Relaxed structures from a DFT study of an O vacancy near the interface of amorphous Al2O3 on amorphous InGaZn4O7

They can include metastable forms and reference structures, such as a clean host or a free molecule. Learned potentials proposed many of the starting structures, and made any amorphous part.

A periodic cell (Al104Ga22In22O309Zn88, charge +1, net moment 1 μB), relaxed in HSE06:
545
Lattice="11 11 0 -11 11 0 0 0 25.5228" pbc="T T T"
Zn 3.588 4.396 0.032
O -8.81 11.322 0.004
Al -7.369 12.349 0.043
Al 3.621 12.347 0.038
Zn 3.577 15.398 0.031
Zn 0.562 1.332 0.179
O -2.436 7.756 0.162
Zn 0.566 12.355 0.184
O -5.462 14.903 0.158
O 5.525 14.889 0.161
O -2.431 18.761 0.163
Al -0.301 4.582 0.33
Al -0.299 15.595 0.325
Zn 2.248 6.981 0.365
Zn -0.479 7.898 0.404
Zn -5.904 8.639 0.355
Zn 5.1 8.633 0.365
Zn 2.245 17.976 0.359
Zn -0.472 18.922 0.395
Ga -4.344 11.502 0.492
Ga 6.65 11.5 0.497
In -3.422 5.825 0.647
O -3.99 9.732 0.563
O 7.014 9.733 0.564
In -3.418 16.826 0.655
O -7.788 8.842 0.771
O 3.21 8.843 0.768
O 3.008 5.614 1.418
O -4.985 7.204 1.408
O 6.025 7.198 1.416
Zn -2.374 13.309 1.408
Zn 8.623 13.295 1.407
O 3 16.614 1.424
O -7.024 12.865 1.699
O 3.957 12.865 1.696
O -0.564 1.556 1.818
O -0.561 12.563 1.823
O -3.227 3.981 2.046
O -0.127 4.479 2.113
O 0.878 7.604 2.08
In -3.254 8.449 2.099
In 7.754 8.454 2.099
O -4.118 12.365 2.1
O 6.87 12.365 2.102
O -3.223 14.994 2.062
O -0.121 15.483 2.108
O 0.874 18.608 2.082
In -5.27 14.199 2.258
In 5.724 14.199 2.251
Zn 4.471 6.524 2.371
Zn 4.466 17.532 2.369
O -2.336 6.587 2.539
Zn 1.369 5.701 2.555
Zn -8.631 8.896 2.608
Zn 2.37 8.908 2.603
Zn 1.367 16.709 2.571
O -2.313 17.603 2.563
Zn -0.296 10.901 2.785
Zn 10.721 10.899 2.783
O -1.468 9.355 2.946
O -1.463 20.369 2.929
O -9.313 10.683 3.046
O 1.675 10.689 3.046
Ga -7.936 11.961 3.046
Ga 3.054 11.967 3.049
Zn 0.332 2.793 3.147
Zn 0.332 13.806 3.156
O 4.875 4.873 3.304
O 4.881 15.88 3.295
Zn -0.511 7.687 3.507
Zn -0.522 18.689 3.514
In -2.074 4.824 3.625
O -7.209 7.906 3.629
O 3.8 7.916 3.61
O -4.045 9.567 3.632
O 6.953 9.583 3.62
In -2.061 15.835 3.646
O 2.178 2.447 3.787
O -6.59 11.012 3.845
Zn -4.682 11.637 3.844
Zn 6.297 11.643 3.849
O 2.174 13.448 3.804
O 4.391 11.018 3.853
O 1.952 5.471 4.433
Zn -5.718 8.942 4.438
Zn 5.289 8.943 4.436
O -5.451 13.535 4.36
O 5.529 13.546 4.358
O 1.953 16.456 4.452
In 3.429 3.867 4.617
Ga -2.362 9.988 4.593
Ga 8.638 10.011 4.571
In 3.449 14.864 4.602
O -0.808 3.395 4.674
O -0.795 14.405 4.687
Zn -5.251 5.713 4.833
O 0.923 8.391 4.843
O -0.737 11.152 4.778
O 10.272 11.159 4.772
Zn -5.254 16.725 4.832
O 0.92 19.372 4.847
O -1.05 6.314 5.006
O -1.038 17.304 5.047
Zn 2.607 7.32 5.061
Zn 2.602 18.305 5.087
Zn -9.974 10.32 5.156
Zn 1.029 10.344 5.154
O -3.428 5.009 5.275
O 7.663 11.419 5.346
O -3.428 16.03 5.287
O -3.338 11.397 5.358
O -4.665 7.362 5.561
O 6.33 7.372 5.561
In 0.369 4.837 5.71
Zn -6.729 11.474 5.727
Zn 4.243 11.463 5.742
O -2.082 19.625 5.748
O -2.094 8.62 5.805
In 0.38 15.84 5.757
Ga -2.889 6.846 5.902
Zn -1.597 12.531 5.922
Zn 9.394 12.546 5.908
Ga -2.893 17.881 5.916
O 4.625 4.638 6.075
O 4.62 15.638 6.081
O -5.937 9.725 6.211
O 5.084 9.742 6.196
O -8.59 11.223 6.193
O 2.385 11.233 6.224
In -4.561 14.234 6.162
In 6.419 14.214 6.185
O 1.774 3.582 6.642
In -0.252 7.942 6.559
In -0.272 18.942 6.571
O 1.751 14.607 6.742
O 3.222 7.736 6.839
Zn -4.37 10.763 6.906
Zn 6.634 10.79 6.908
O 3.217 18.712 6.875
Zn 1.487 1.658 6.99
O -5.613 12.444 7.046
O 5.36 12.446 7.043
Zn 1.504 12.681 7.053
O -2.837 13.447 7.126
O 8.155 13.44 7.14
Zn -5.708 8.092 7.218
Zn 5.302 8.133 7.228
O 0.528 6.156 7.404
Zn -8.237 9.589 7.428
O 0.714 9.451 7.511
Zn 2.73 9.586 7.459
O 0.529 17.187 7.462
O 0.74 20.454 7.475
O -0.326 1.464 7.572
O -0.323 12.474 7.599
O -2.315 6.848 7.726
O -2.307 17.946 7.75
Zn 4.654 5.103 7.967
Zn 4.631 16.09 7.978
Zn 2.293 6.792 8.216
O -4.771 15.033 8.186
O 6.202 15.01 8.201
Zn 2.291 17.822 8.296
Zn -1.341 2.834 8.531
Ga 1.923 3.832 8.49
O -5.441 6.733 8.541
O 5.564 6.755 8.531
O -4.219 9.636 8.464
O 6.77 9.637 8.452
Zn -1.341 13.865 8.506
Zn 0.012 10.833 8.638
Zn -6.813 12.166 8.56
Zn 4.2 12.186 8.59
Ga 1.911 14.856 8.595
Zn -0.003 21.815 8.585
Zn -4.11 13.297 8.737
Zn -3.726 16.671 8.75
Zn -3.737 5.597 8.829
Zn 6.95 13.322 8.791
Zn -0.811 5.697 8.92
O -7.174 10.28 8.928
O 3.805 10.3 8.929
O -8.478 13.12 8.851
O 2.532 13.141 8.931
Zn -0.759 16.76 8.985
O 3.066 5.117 9.082
In -2.653 8.469 9.109
O 3.078 16.148 9.148
In 8.294 8.508 9.246
O -2.26 4.426 9.34
O -2.243 15.506 9.253
O 0.354 3.996 9.4
O 0.348 15.038 9.506
O -1.538 10.129 9.689
O 9.543 10.102 9.732
O 2.302 7.745 9.837
O -5.388 12.371 9.942
O 2.228 18.779 9.929
O 5.662 12.36 9.958
O -2.514 13.056 10.043
Zn -5.297 10.224 10.066
Zn 5.661 10.211 10.064
O 8.539 12.98 10.077
O -0.629 7.126 10.226
O -9.797 10.98 10.174
O 1.138 10.973 10.254
O -3.494 7.099 10.413
Zn -5.487 7.259 10.399
Zn 5.499 7.255 10.405
O -0.671 18.047 10.442
O -3.501 18.041 10.465
In -8.146 9.613 10.692
In 2.814 9.605 10.695
Ga 8.546 11.321 10.841
Ga -2.481 11.379 10.778
In -8.891 12.712 10.938
Ga -2.687 14.738 10.916
Ga 1.012 7.269 11.013
In 2.103 12.692 11.005
Ga -2.631 3.627 11.093
Zn 3.37 5.078 11.166
O -6.243 8.846 11.244
O 4.728 8.835 11.242
Ga 0.995 18.262 11.159
O 7.22 10.203 11.291
Zn 3.433 16.104 11.262
Zn 0.324 4.357 11.365
Zn -0.253 9.993 11.376
O -3.889 10.476 11.415
Ga -5.66 13.419 11.42
Ga 5.36 13.446 11.402
O -7.364 14.144 11.44
O -4.449 14.813 11.383
O 6.559 14.868 11.351
Zn -0.084 21.153 11.363
O 3.67 14.175 11.521
Zn 0.32 15.419 11.503
Zn -2.056 6.939 11.728
O -1.476 4.9 11.828
O 3.417 11.294 11.849
O 4.81 6.129 11.882
O -7.705 11.287 11.932
O -1.559 15.78 11.918
Zn -2.138 17.77 11.871
O 1.606 5.761 11.995
O -6.069 6.145 11.958
O 1.139 8.806 12.016
O 0.644 2.601 12.133
O -1.27 11.443 12.137
O 1.682 16.767 12.08
O 0.964 19.803 12.138
O 0.689 13.649 12.194
O 9.705 11.29 12.267
O -1.631 8.66 12.631
Zn -4.564 5.261 12.784
O 8.395 13.534 12.833
Zn -4.935 16.056 12.868
Zn 4.684 7.811 12.98
Zn -6.244 7.861 12.985
Zn -3.3 9.535 12.964
Zn 7.579 9.503 13.024
O -5.436 12.511 13.127
O 5.588 12.585 13.123
Ga -0.875 1.925 13.151
Ga -0.823 12.912 13.154
O -2.613 13.549 13.18
O -2.086 19.104 13.34
Al 4.069 11.502 13.445
Al -6.998 11.564 13.49
O -3.047 6.256 13.601
Zn -0.005 8.61 13.664
Zn -1.416 5.229 13.769
O 2.929 7.514 13.848
O -3.4 16.765 13.811
Zn -0.18 19.489 13.763
Al 1.85 6.103 13.927
Zn -2.032 15.485 13.852
O 3.059 18.558 13.873
Zn 1.524 2.655 14.13
O 0.076 6.666 14.121
O 6.255 8.282 14.128
O -4.597 8.41 14.131
Ga 7.082 13.341 14.108
Zn 4.295 14.237 14.074
Zn -6.71 14.429 14.115
Al 2.045 17.099 14.055
O 2.562 4.461 14.213
Ga -3.878 12.672 14.156
Zn 1.55 13.68 14.17
O 2.738 15.443 14.249
O 3.168 12.656 14.306
O 6.198 15.021 14.334
O 0.368 17.722 14.332
O 0.179 1.204 14.417
O -0.608 3.646 14.367
O -6.788 10.023 14.388
O 4.179 9.96 14.378
O 0.225 12.15 14.389
O -7.777 12.783 14.398
O -0.455 14.694 14.445
O 7.147 10.643 14.584
O -3.764 10.778 14.619
Al -3.355 18.26 14.849
O 1.199 20.608 14.824
Al -8.181 8.927 14.946
O 1.208 9.563 14.9
Al -3.393 7.321 14.988
Al 2.832 8.859 14.966
Al 5.767 9.725 15.271
Al -5.221 9.795 15.283
Al -10.669 10.951 15.566
Al 0.366 10.971 15.596
O 7.799 12.844 15.747
O -1.848 7.788 15.842
O 1.615 6.095 15.893
O 9.67 10.321 15.948
O -3.162 12.844 15.905
O -5.749 14.204 15.866
O 4.231 5.566 16.004
Al -0.047 6.769 15.968
O -1.3 10.387 16.014
Al 8.086 11.12 15.976
O 4.417 16.674 16.014
Al -0.379 3.726 16.081
Al 2.613 4.644 16.089
Al -0.167 14.809 16.148
Al 5.925 15.731 16.055
O 1.969 17.038 16.076
Al 0.318 17.714 16.102
O -2.001 18.611 16.051
O 1.378 3.295 16.227
O -4.097 6.346 16.25
Al -2.861 11.151 16.159
O 4.592 14.22 16.152
Al 3.022 15.419 16.159
O -4.364 17.519 16.18
O 1.541 14.249 16.266
Al -5.098 15.902 16.274
O -1.013 5.373 16.515
O 3.206 8.323 16.601
O -7.796 8.461 16.587
O -5.582 11.183 16.557
O 5.301 11.151 16.58
O -4.552 8.916 16.688
O 6.498 8.999 16.726
O -0.693 16.422 16.716
O -3.452 15.319 16.92
O -3.633 4.09 17.001
Al -1.242 8.951 17.042
O -10.074 11.553 17.026
Al -6.002 12.861 17.021
Al -1.287 19.88 17.002
O 0.322 8.148 17.117
O 0.88 11.557 17.084
Al 4.822 12.772 17.122
O 0.365 19.215 17.099
O -1.189 2.802 17.265
O -1.096 13.916 17.272
Al 3.58 6.488 17.443
Al 3.498 17.477 17.381
Al 1.642 2.02 17.464
Al -2.528 5.351 17.528
Al 7.931 13.443 17.549
Al -2.96 13.675 17.532
Al 1.625 13.002 17.552
Al -2.271 16.478 17.575
O 7.739 11.117 17.747
Al -4.584 7.461 17.805
Al 6.467 7.49 17.753
Al 1.924 8.59 17.846
O -3.261 10.935 17.849
O -7.625 12.628 17.805
O 2.981 4.72 17.858
O 3.12 15.705 17.948
Al 1.962 19.687 17.85
Al -4.919 10.254 18.02
Al 6.09 10.277 17.998
O 3.281 12.516 17.96
O 6.137 13.313 18.225
O -4.77 13.468 18.198
O 5.114 6.435 18.379
O -5.971 6.552 18.418
O -3.225 6.609 18.583
O -3.187 17.63 18.565
O 2.459 18.219 18.629
O 2.494 7.172 18.659
O -1.487 9.43 18.718
O -1.545 20.442 18.674
O 2.223 10.004 18.821
O -8.718 10.105 18.814
O 1.117 2.914 18.893
O 1.117 13.949 18.944
O 5.894 8.793 19.033
Al -0.815 3.069 19.1
O -1.82 4.589 19.075
O -5.08 8.824 19.062
O -2.181 12.912 19.078
Al -0.765 14.087 19.122
O -1.797 15.597 19.125
Al 3.336 11.307 19.247
Al -7.635 11.456 19.198
O 8.765 12.922 19.165
O -5.878 11.207 19.312
Al -2.038 11.152 19.288
Al 8.946 11.158 19.257
Al 2.492 4.154 19.436
O 5.096 11.123 19.356
Al 2.532 15.189 19.498
Al -5.235 14.119 19.747
Al 5.744 14.102 19.729
O -4.539 4.697 20.054
O 1.173 5.27 20.074
Al -5.799 5.94 20.064
Al 5.232 5.942 20.087
Al -0.968 8.49 20.094
O -7.052 14.114 20.063
O 3.954 14.113 20.124
O -4.512 15.706 20.084
O 1.156 16.305 20.068
Al -0.968 19.54 20.064
O 0.762 19.459 20.098
Al -2.8 5.62 20.151
O 0.758 8.386 20.151
O 10.687 11.262 20.241
Al -2.799 16.651 20.158
O -0.312 11.255 20.28
Al 2.049 17.969 20.328
Al 2.068 6.936 20.353
Al 1.194 10.127 20.423
Al -9.777 10.189 20.382
O -1.659 6.993 20.478
O -1.636 18.025 20.466
O 3.609 5.591 20.633
Al -5.974 8.651 20.579
Al 5.036 8.661 20.574
O -3.234 10.821 20.589
O 7.752 10.784 20.56
O 3.585 16.59 20.64
O 2.459 11.393 20.782
O -8.532 11.491 20.753
O -0.43 3.025 20.927
Al -4.884 11.372 20.884
Al 6.115 11.354 20.89
O 3.318 8.338 20.991
O -7.693 8.351 20.984
O -0.451 14.036 20.957
O -5.145 7.171 21.182
O 5.874 7.183 21.179
O -5.108 13.092 21.163
O 5.921 13.079 21.159
Al 0.614 4.339 21.428
Al 0.582 15.38 21.424
O -5.707 10.007 21.648
O -1.446 20.21 21.65
Al -0.242 1.423 21.66
O -1.459 9.188 21.661
O 5.306 9.986 21.672
Al -0.238 12.434 21.679
Al -6.787 13.659 21.839
Al 4.277 13.634 21.854
O 2.244 3.733 22.043
O -2.608 5.535 22.026
O 2.192 14.774 22.044
O -2.611 16.578 22.024
O 1.858 6.62 22.142
O 1.84 17.651 22.133
Al -1.965 7.281 22.2
Al -2.578 10.49 22.243
Al 8.413 10.484 22.227
Al -1.95 18.318 22.187
O -10.028 10.103 22.323
O 0.965 10.062 22.36
Al 3.315 5.34 22.508
O -1.748 12.132 22.536
O 9.244 12.13 22.51
Al 3.294 16.342 22.504
Al -8.636 11.338 22.553
Al 2.362 11.313 22.573
Al -8.019 8.075 22.748
Al 2.993 8.069 22.755
O 3.969 12.146 22.765
O -7.037 12.163 22.766
O -6.269 15.093 22.81
O 4.721 15.084 22.824
O 1.075 1.625 22.931
O 1.09 12.614 22.929
O -0.182 4.791 22.959
O -3.359 7.93 23.004
O 7.648 7.963 22.991
O -4.156 11.336 22.991
O 6.845 11.328 22.986
O -0.208 15.838 22.956
Al -5.02 7.22 23.074
Al 5.996 7.231 23.076
O -6.782 6.834 23.157
O 4.235 6.833 23.159
Al -2.021 4.57 23.337
O -0.549 7.478 23.271
Al -2.034 15.606 23.337
O -0.546 18.515 23.272
Al -0.363 20.333 23.347
Al -0.373 9.299 23.363
Al -5.93 10.578 23.379
Al 5.074 10.565 23.39
O -3.425 14.395 23.389
O 7.57 14.379 23.402
O 3.268 9.848 23.49
O -7.737 9.861 23.48
Al -3.091 12.674 23.542
Al 7.911 12.659 23.541
Al 0.83 17.366 23.646
Al 0.841 6.345 23.652
Al 1.662 3.265 23.777
Al 1.661 14.271 23.764
O -2.027 9.942 23.899
O 8.979 9.959 23.892
Al -4.94 15.228 23.99
Al 6.054 15.219 23.998
O 2.297 5.085 24.079
O -5.237 8.875 24.074
O 5.768 8.87 24.088
O 2.29 16.099 24.083
O -4.459 5.882 24.208
O 1.951 7.864 24.214
O -4.438 16.889 24.198
O 1.948 18.879 24.215
Al -3.297 8.888 24.546
Al 7.715 8.899 24.547
O -7.97 13.737 24.767
O 3.022 13.737 24.762
Al -8.864 9.583 24.999
Al 2.125 9.573 24.998
O 0.407 3.161 25.098
O -1.909 4.743 25.115
O 0.307 9.528 25.072
O -5.944 11.416 25.078
O 5.052 11.415 25.081
O 0.399 14.174 25.08
O -1.914 15.75 25.12
O 0.315 20.563 25.058
O -2.981 12.486 25.265
O 8.02 12.471 25.265
O 0.361 6.146 25.416
O 0.353 17.163 25.411
O 2.177 11.32 25.507
